Relaxed crystal structures

In2Se3 (Cc), relaxed in r2SCAN:
{"group": "Cc", "cell": {"a": 7.165, "b": 12.457, "c": 7.137, "beta": 109.06}, "sites": [["In", "4a", 0.0294, 0.4154, 0.0037], ["In", "4a", 0, 0.7548, 0], ["Se", "4a", 0.3574, 0.0797, 0.1146], ["Se", "4a", 0.4011, 0.4211, 0.1484], ["Se", "4a", 0.3885, 0.7371, 0.1099]]}
